Relaxed surfaces of YCaNi4Si4 (Cmmm)

Miller indices refer to the conventional cell with roughly a = 5.6 Å, b = 9.6 Å, c = 5.6 Å. A slab's termination, or an adsorbate's site, needn't be the most stable one. Unless it was free, the lattice is the bulk crystal's, which may come from another functional.

A (131) slab (4 Ca, 16 Ni, 16 Si and 4 Y atoms), relaxed in r2SCAN:
40
Lattice="7.8695 0 0 1.9905 7.6548 0 0 0 23.9916" pbc="T T F"
Ni 2.929 5.365 7.918
Ni 1.933 1.534 7.971
Si 4.068 0.964 8.104
Si 5.059 4.827 8.112
Ca 6.761 2.326 8.181
Y 7.746 6.16 8.389
Si 1.607 3.674 8.456
Si 2.585 7.485 8.469
Ni 3.832 3.085 8.867
Ni 4.815 6.919 8.885
Ni 4.872 0.781 10.195
Ni 5.881 4.591 10.192
Si 8.072 4.022 10.446
Si 7.058 0.212 10.46
Y 1.895 1.546 10.741
Ca 2.896 5.377 10.747
Si 4.653 2.874 11.04
Si 5.655 6.702 11.045
Ni 6.857 2.316 11.364
Ni 7.844 6.115 11.36
Ni 7.815 0.032 12.632
Ni 8.802 3.831 12.627
Si 4.125 7.1 12.947
Si 3.137 3.273 12.951
Ca 4.894 0.77 13.244
Y 5.894 4.601 13.251
Si 7.587 2.125 13.546
Si 8.601 5.935 13.531
Ni 1.908 1.556 13.799
Ni 2.918 5.366 13.797
Ni 3.958 3.062 15.125
Ni 4.965 6.883 15.107
Si 6.183 2.473 15.536
Si 7.195 6.316 15.523
Y 2.034 7.641 15.602
Ca 1.029 3.821 15.811
Si 2.731 1.32 15.88
Si 3.721 5.182 15.888
Ni 5.857 4.613 16.02
Ni 4.861 0.782 16.074

A (131) slab with H added as an adsorbate (4 Ca, 1 H, 16 Ni, 16 Si and 4 Y atoms), relaxed in r2SCAN with the first 20 atoms held:
41
Lattice="7.8695 0 0 1.9905 7.6548 0 0 0 23.9916" pbc="T T F"
Ni 1.933 1.534 6.721
Ni 2.929 5.365 6.668
Si 4.068 0.964 6.854
Ca 6.761 2.326 6.931
Si 5.059 4.827 6.862
Y 7.746 6.16 7.139
Si 1.607 3.674 7.206
Si 2.585 7.485 7.219
Ni 3.832 3.085 7.617
Ni 4.815 6.919 7.635
Ni 4.872 0.781 8.945
Ni 5.881 4.591 8.942
Si 7.058 0.212 9.21
Si 8.072 4.022 9.196
Y 1.895 1.546 9.491
Ca 2.896 5.377 9.497
Si 4.653 2.874 9.79
Si 5.655 6.702 9.795
Ni 6.857 2.316 10.114
Ni 7.844 6.115 10.11
Ni 7.81 0.026 11.394
Ni 8.801 3.843 11.38
Si 3.133 3.267 11.698
Si 4.131 7.108 11.685
Ca 4.896 0.775 11.991
Y 5.876 4.6 12.005
Si 7.609 2.126 12.302
Si 8.581 5.938 12.287
Ni 2.903 5.377 12.534
Ni 1.927 1.545 12.565
Ni 3.911 3.058 13.891
Ni 4.934 6.907 13.857
Si 6.146 2.482 14.258
Si 7.168 6.335 14.256
Y 0.013 0.029 14.38
Ca 1.003 3.81 14.57
Si 3.716 5.187 14.609
Si 2.666 1.329 14.677
Ni 4.814 0.797 14.836
Ni 5.848 4.621 14.764
H 1.41 1.536 15.677

A (131) slab with H added as an adsorbate (4 Ca, 1 H, 16 Ni, 16 Si and 4 Y atoms), relaxed in r2SCAN with the first 20 atoms held:
41
Lattice="7.8695 0 0 1.9905 7.6548 0 0 0 23.9916" pbc="T T F"
Ni 1.933 1.534 6.721
Ni 2.929 5.365 6.668
Si 4.068 0.964 6.854
Ca 6.761 2.326 6.931
Si 5.059 4.827 6.862
Y 7.746 6.16 7.139
Si 1.607 3.674 7.206
Si 2.585 7.485 7.219
Ni 3.832 3.085 7.617
Ni 4.815 6.919 7.635
Ni 4.872 0.781 8.945
Ni 5.881 4.591 8.942
Si 7.058 0.212 9.21
Si 8.072 4.022 9.196
Y 1.895 1.546 9.491
Ca 2.896 5.377 9.497
Si 4.653 2.874 9.79
Si 5.655 6.702 9.795
Ni 6.857 2.316 10.114
Ni 7.844 6.115 10.11
Ni 7.816 0.035 11.39
Ni 8.797 3.822 11.378
Si 3.138 3.278 11.698
Si 4.128 7.092 11.691
Ca 4.886 0.769 12.002
Y 5.898 4.601 11.997
Si 7.578 2.125 12.295
Si 8.626 5.925 12.286
Ni 1.9 1.555 12.54
Ni 2.943 5.361 12.573
Ni 3.932 3.089 13.891
Ni 4.936 6.871 13.863
Si 7.169 6.311 14.245
Si 6.166 2.479 14.267
Y 2.018 7.62 14.369
Si 2.746 1.316 14.593
Ca 1.012 3.84 14.567
Si 3.678 5.199 14.68
Ni 4.865 0.778 14.816
Ni 5.822 4.618 14.793
H 2.496 5.623 15.69

A (131) slab with H added as an adsorbate (4 Ca, 1 H, 16 Ni, 16 Si and 4 Y atoms), relaxed in r2SCAN with the first 20 atoms held:
41
Lattice="7.8695 0 0 1.9905 7.6548 0 0 0 23.9916" pbc="T T F"
Ni 1.933 1.534 6.721
Ni 2.929 5.365 6.668
Si 4.068 0.964 6.854
Ca 6.761 2.326 6.931
Si 5.059 4.827 6.862
Y 7.746 6.16 7.139
Si 1.607 3.674 7.206
Si 2.585 7.485 7.219
Ni 3.832 3.085 7.617
Ni 4.815 6.919 7.635
Ni 4.872 0.781 8.945
Ni 5.881 4.591 8.942
Si 7.058 0.212 9.21
Si 8.072 4.022 9.196
Y 1.895 1.546 9.491
Ca 2.896 5.377 9.497
Si 4.653 2.874 9.79
Si 5.655 6.702 9.795
Ni 6.857 2.316 10.114
Ni 7.844 6.115 10.11
Ni 7.818 0.054 11.397
Ni 8.81 3.838 11.366
Si 3.147 3.282 11.698
Si 4.13 7.098 11.713
Ca 4.887 0.76 11.979
Y 5.891 4.605 11.975
Si 7.592 2.151 12.305
Si 8.62 5.925 12.269
Ni 1.9 1.578 12.511
Ni 2.939 5.365 12.573
Ni 3.953 3.044 13.867
Ni 4.997 6.815 13.881
Si 6.144 2.44 14.274
Si 7.213 6.298 14.254
Y 2.057 7.606 14.34
Ca 1.052 3.817 14.535
Si 2.725 1.281 14.583
Si 3.741 5.149 14.677
Ni 4.852 0.75 14.795
Ni 5.908 4.578 14.845
H 6.752 3.46 15.573

A (131) slab with N added as an adsorbate (4 Ca, 1 N, 16 Ni, 16 Si and 4 Y atoms), relaxed in r2SCAN with the first 20 atoms held:
41
Lattice="7.8695 0 0 1.9905 7.6548 0 0 0 23.9916" pbc="T T F"
Ni 1.933 1.534 6.721
Ni 2.929 5.365 6.668
Si 4.068 0.964 6.854
Ca 6.761 2.326 6.931
Si 5.059 4.827 6.862
Y 7.746 6.16 7.139
Si 1.607 3.674 7.206
Si 2.585 7.485 7.219
Ni 3.832 3.085 7.617
Ni 4.815 6.919 7.635
Ni 4.872 0.781 8.945
Ni 5.881 4.591 8.942
Si 7.058 0.212 9.21
Si 8.072 4.022 9.196
Y 1.895 1.546 9.491
Ca 2.896 5.377 9.497
Si 4.653 2.874 9.79
Si 5.655 6.702 9.795
Ni 6.857 2.316 10.114
Ni 7.844 6.115 10.11
Ni 7.83 0.022 11.418
Ni 8.811 3.833 11.409
Si 3.135 3.267 11.682
Si 4.132 7.105 11.661
Ca 4.902 0.782 11.973
Y 5.897 4.59 11.984
Si 7.578 2.123 12.314
Si 8.593 5.939 12.265
Ni 1.894 1.553 12.537
Ni 2.95 5.363 12.529
Ni 3.942 3.082 13.838
Ni 4.912 6.899 13.798
Si 7.093 6.337 14.163
Si 6.163 2.485 14.256
Si 2.743 1.335 14.572
Y 1.963 7.552 14.558
Ni 5.818 4.627 14.745
Si 3.69 5.182 14.719
Ni 4.851 0.783 14.798
Ca 8.875 3.933 14.774
N 2.321 5.651 15.541

A (131) slab with N added as an adsorbate (4 Ca, 1 N, 16 Ni, 16 Si and 4 Y atoms), relaxed in r2SCAN with the first 20 atoms held:
41
Lattice="7.8695 0 0 1.9905 7.6548 0 0 0 23.9916" pbc="T T F"
Ni 1.933 1.534 6.721
Ni 2.929 5.365 6.668
Si 4.068 0.964 6.854
Ca 6.761 2.326 6.931
Si 5.059 4.827 6.862
Y 7.746 6.16 7.139
Si 1.607 3.674 7.206
Si 2.585 7.485 7.219
Ni 3.832 3.085 7.617
Ni 4.815 6.919 7.635
Ni 4.872 0.781 8.945
Ni 5.881 4.591 8.942
Si 7.058 0.212 9.21
Si 8.072 4.022 9.196
Y 1.895 1.546 9.491
Ca 2.896 5.377 9.497
Si 4.653 2.874 9.79
Si 5.655 6.702 9.795
Ni 6.857 2.316 10.114
Ni 7.844 6.115 10.11
Ni 7.819 0.037 11.39
Ni 8.818 3.823 11.367
Si 3.135 3.279 11.699
Si 4.133 7.11 11.698
Ca 4.897 0.776 12.005
Y 5.9 4.573 11.996
Si 7.602 2.133 12.265
Si 8.619 5.925 12.27
Ni 1.919 1.553 12.597
Ni 2.93 5.388 12.556
Ni 4.959 6.92 13.85
Ni 3.905 3.123 13.853
Si 7.178 6.268 14.173
Si 6.085 2.606 14.262
Y 2.031 7.635 14.459
Si 2.837 1.327 14.647
Ca 0.99 3.765 14.638
Ni 5.782 4.697 14.74
Si 3.643 5.199 14.707
Ni 4.955 0.663 14.915
N 6.601 1.438 15.391
